Relaxed surfaces of NaCaAsO4 (Cmcm)

Miller indices refer to the conventional cell with roughly a = 5.9 Å, b = 9.2 Å, c = 7.0 Å. A slab's termination, or an adsorbate's site, needn't be the most stable one. Unless it was free, the lattice is the bulk crystal's, which may come from another functional.

A (010) slab with H2O added as an adsorbate (4 As, 4 Ca, 2 H, 4 Na and 17 O atoms), relaxed in r2SCAN with the first 10 atoms held:
31
Lattice="5.8312 0 0 0 7.1314 0 0 0 24.3068" pbc="T T F"
O 5.823 3.917 6.51
O 5.797 6.781 6.521
Na 5.822 1.783 6.728
As 5.814 5.345 7.339
O 4.439 5.337 8.417
O 1.36 5.352 8.414
Ca 2.907 7.04 8.72
Ca 2.894 3.654 8.751
O 1.391 1.777 8.868
O 4.411 1.782 8.892
As 5.825 1.793 9.866
Na 5.812 5.384 10.298
O 0.001 3.17 10.826
O 5.825 0.45 10.869
O 2.918 6.679 10.944
O 2.932 3.936 10.984
Na 2.945 1.736 11.535
As 2.913 5.32 11.923
O 1.508 5.333 12.898
O 4.298 5.343 12.93
Ca 5.822 0.058 13.142
Ca 5.829 3.487 13.064
O 1.551 1.798 13.415
O 4.284 1.783 13.48
As 2.894 1.848 14.511
Na 2.876 5.393 15.018
O 2.882 3.27 15.344
O 2.831 0.444 15.429
O 0.354 6.782 15.483
H 1.261 0.067 15.632
H 5.576 0.027 16.126

A (010) slab with H2O added as an adsorbate (4 As, 4 Ca, 2 H, 4 Na and 17 O atoms), relaxed in r2SCAN with the first 10 atoms held:
31
Lattice="5.8312 0 0 0 7.1314 0 0 0 24.3068" pbc="T T F"
O 5.823 3.917 6.51
O 5.797 6.781 6.521
Na 5.822 1.783 6.728
As 5.814 5.345 7.339
O 4.439 5.337 8.417
O 1.36 5.352 8.414
Ca 2.907 7.04 8.72
Ca 2.894 3.654 8.751
O 1.391 1.777 8.868
O 4.411 1.782 8.892
As 5.823 1.779 9.867
Na 5.809 5.337 10.296
O 0.008 0.415 10.845
O 0.017 3.134 10.851
O 2.92 3.99 10.969
O 2.928 6.732 10.955
Na 2.838 1.795 11.534
As 2.893 5.366 11.922
O 1.482 5.368 12.888
O 4.269 5.36 12.94
Ca 5.764 0.076 13.082
Ca 5.797 3.508 13.13
O 4.241 1.82 13.434
O 1.508 1.726 13.46
As 2.889 1.718 14.51
Na 2.835 5.308 15.015
O 2.985 0.298 15.341
O 2.807 3.122 15.427
O 0.347 3.925 15.459
H 1.253 3.496 15.604
H 5.57 3.557 16.109

A (010) slab with NH3 added as an adsorbate (4 As, 4 Ca, 3 H, 1 N, 4 Na and 16 O atoms), relaxed in r2SCAN with the first 10 atoms held:
32
Lattice="5.8312 0 0 0 7.1314 0 0 0 24.3068" pbc="T T F"
O 5.823 3.917 6.51
O 5.797 6.781 6.521
Na 5.822 1.783 6.728
As 5.814 5.345 7.339
O 4.439 5.337 8.417
O 1.36 5.352 8.414
Ca 2.907 7.04 8.72
Ca 2.894 3.654 8.751
O 1.391 1.777 8.868
O 4.411 1.782 8.892
As 5.825 1.802 9.867
Na 5.813 5.409 10.298
O 0.006 3.191 10.81
O 5.829 0.474 10.89
O 2.917 6.671 10.932
O 2.914 3.923 10.988
Na 2.926 1.723 11.562
As 2.916 5.315 11.915
O 1.524 5.348 12.909
O 4.312 5.344 12.905
Ca 0.009 3.486 13.046
Ca 0.002 0.057 13.173
O 1.551 1.795 13.47
O 4.291 1.805 13.481
As 2.917 1.877 14.544
Na 2.913 5.478 14.95
O 2.902 3.339 15.319
O 2.92 0.504 15.491
N 5.829 6.758 15.68
H 4.991 0.149 15.951
H 0.829 0.154 15.959
H 5.829 5.919 16.25

A (010) slab (4 As, 4 Ca, 4 Na and 16 O atoms), relaxed in r2SCAN with the first 10 atoms held:
28
Lattice="5.8312 0 0 0 7.1314 0 0 0 24.3068" pbc="T T F"
O 5.823 3.917 6.51
O 5.797 6.781 6.521
Na 5.822 1.783 6.728
As 5.814 5.345 7.339
O 4.439 5.337 8.417
O 1.36 5.352 8.414
Ca 2.907 7.04 8.72
Ca 2.894 3.654 8.751
O 1.391 1.777 8.868
O 4.411 1.782 8.892
As 5.825 1.784 9.861
Na 5.812 5.356 10.289
O 0.001 0.424 10.84
O 0.01 3.153 10.827
O 2.922 3.968 10.985
O 2.914 6.697 10.956
Na 2.922 1.764 11.512
As 2.918 5.342 11.943
O 1.516 5.349 12.929
O 4.324 5.353 12.924
Ca 0.009 0.09 13.074
Ca 0.002 3.476 13.064
O 1.546 1.786 13.389
O 4.299 1.777 13.386
As 2.923 1.786 14.464
Na 2.926 5.353 15.064
O 2.917 0.355 15.293
O 2.935 3.219 15.285
